Relaxed point defects in CdTe2Be2As2Ge5 (P-4m2)

Each is one defect in a periodic cell, named by the atoms that it adds and removes. Nearby atoms may have rearranged, and its site needn't be the most stable one. Unless it was free, the lattice is the bulk crystal's, which may come from another functional.

One Ge vacancy (As16Be16Cd8Ge39Te16), relaxed in r2SCAN+rVV10:
95
Lattice="8.0093 8.0093 0 -8.0093 8.0093 0 0 16.0185 17.385" pbc="T T T"
Cd 0 0.018 0
Cd -4.008 4.031 0.015
Cd 0 3.987 0
Cd 4.008 4.031 0.015
Cd -4.001 7.983 0.015
Cd 0 7.994 0.009
Cd 4.001 7.983 0.015
Cd 0 12.03 0.009
Te 0 2.002 1.937
Te 0 5.988 1.934
Te -3.983 10.012 1.9
Te 0 10.012 1.911
Te 3.983 10.012 1.9
Te 0 14.035 1.934
Te -4.005 6.007 1.98
Te 4.005 6.007 1.98
Be -5.975 10.012 3.314
Be -1.993 10.012 3.319
Be 1.993 10.012 3.319
Be 5.975 10.012 3.314
Be -1.978 5.997 3.358
Be 1.978 5.997 3.358
Be -1.978 14.026 3.358
Be 1.978 14.026 3.358
As -1.993 8.005 4.435
As 1.993 8.005 4.435
As -1.993 12.018 4.435
As 1.993 12.018 4.435
As -6.028 11.972 4.479
As 6.028 11.972 4.479
As -1.981 16.06 4.479
As 1.981 16.06 4.479
Ge 0 7.966 5.901
Ge -4.005 11.994 5.899
Ge 4.005 11.994 5.899
Ge 0 12.058 5.901
Ge -4.005 16.038 5.899
Ge 4.005 16.038 5.899
Ge 0 16.365 6.044
Ge 0 19.677 6.044
Ge 0 10.012 7.292
Ge -4.005 14.016 7.283
Ge 4.005 14.016 7.283
Ge 0 14.143 7.267
Ge -3.934 18.021 7.336
Ge 3.934 18.021 7.336
Ge 0 21.899 7.267
Ge -1.728 18.021 8.466
Ge 1.728 18.021 8.466
Ge -1.994 14.047 8.688
Ge 1.994 14.047 8.688
Ge -5.998 18.021 8.697
Ge 5.998 18.021 8.697
Ge -1.994 21.995 8.688
Ge 1.994 21.995 8.688
Ge -1.988 16.099 10.029
Ge 1.988 16.099 10.029
Ge -1.988 19.942 10.029
Ge 1.988 19.942 10.029
Ge -2 12.022 10.084
Ge 2 12.022 10.084
Ge -6.01 16.01 10.084
Ge 6.01 16.01 10.084
Ge 0 12.021 11.498
Ge -3.991 16.032 11.467
Ge 0 16.025 11.462
Ge 3.991 16.032 11.467
Ge -3.991 20.01 11.467
Ge 0 20.017 11.462
Ge 3.991 20.01 11.467
Ge 0 24.021 11.498
As -4.005 22.025 12.935
As 4.005 22.025 12.935
As 0 14.026 12.952
As -4.008 18.021 12.95
As 0 18.021 12.952
As 4.008 18.021 12.95
As 0 22.015 12.952
As 0 26.03 12.962
Be -2 18.021 14.066
Be 2 18.021 14.066
Be -6.007 22.025 14.055
Be -2.002 22.026 14.055
Be 2.002 22.026 14.055
Be 6.007 22.025 14.055
Be -2.003 26.03 14.079
Be 2.003 26.03 14.079
Te -2.011 20.028 15.465
Te 2.011 20.028 15.465
Te -5.998 24.023 15.465
Te -2.001 24.02 15.465
Te 2.001 24.02 15.465
Te 5.998 24.023 15.465
Te -2.001 28.04 15.465
Te 2.001 28.04 15.465
